Relaxed structures from a DFT study of perovskite LaAlO3; (111) film at +2% biaxial strain

They can include metastable forms, forms that only their symmetry keeps from distorting, and reference structures, such as a clean host or a free molecule. Many lattices were held, and may come from another functional. Learned potentials proposed many of the starting structures, and made any amorphous part.

A crystal, started in the perovskite structure (LaAlO3), loosely relaxed in PBEsol while clamped as a (111) film:
{"group": "P-1", "cell": {"a": 5.345, "b": 5.346, "c": 5.367, "alpha": 61.18, "beta": 61.19, "gamma": 61.32}, "sites": [["Al", "1a", 0, 0, 0], ["Al", "1h", 0.5, 0.5, 0.5], ["La", "2i", 0.2486, 0.2487, 0.2545], ["O", "2i", 0.2265, 0.7238, 0.2736], ["O", "2i", 0.2487, 0.2511, 0.7983], ["O", "2i", 0.2738, 0.7782, 0.7217]]}

A crystal, started in the perovskite structure (LaAlO3), relaxed in PBEsol while clamped as a (111) film:
{"group": "C2/c", "cell": {"a": 9.182, "b": 5.452, "c": 5.339, "beta": 123.83}, "sites": [["Al", "4d", 0.25, 0.25, 0.5], ["La", "4e", 0, 0.25, 0.75], ["O", "4e", 0, 0.2065, 0.25], ["O", "8f", 0.2282, 0.4783, 0.2066]]}

A crystal, started in the perovskite structure (LaAlO3), relaxed in r2SCAN+rVV10 while clamped as a (111) film:
{"group": "C2/c", "cell": {"a": 9.2, "b": 5.454, "c": 5.347, "beta": 123.91}, "sites": [["Al", "4d", 0.25, 0.25, 0.5], ["La", "4e", 0, 0.25, 0.75], ["O", "4e", 0, 0.2137, 0.25], ["O", "8f", 0.2318, 0.482, 0.2138]]}

A crystal, started in the perovskite structure (LaAlO3), relaxed in LDA while clamped as a (111) film:
{"group": "C2/c", "cell": {"a": 9.108, "b": 5.407, "c": 5.296, "beta": 123.83}, "sites": [["Al", "4d", 0.25, 0.25, 0.5], ["La", "4e", 0, 0.25, 0.75], ["O", "4e", 0, 0.2096, 0.25], ["O", "8f", 0.2298, 0.4799, 0.2097]]}
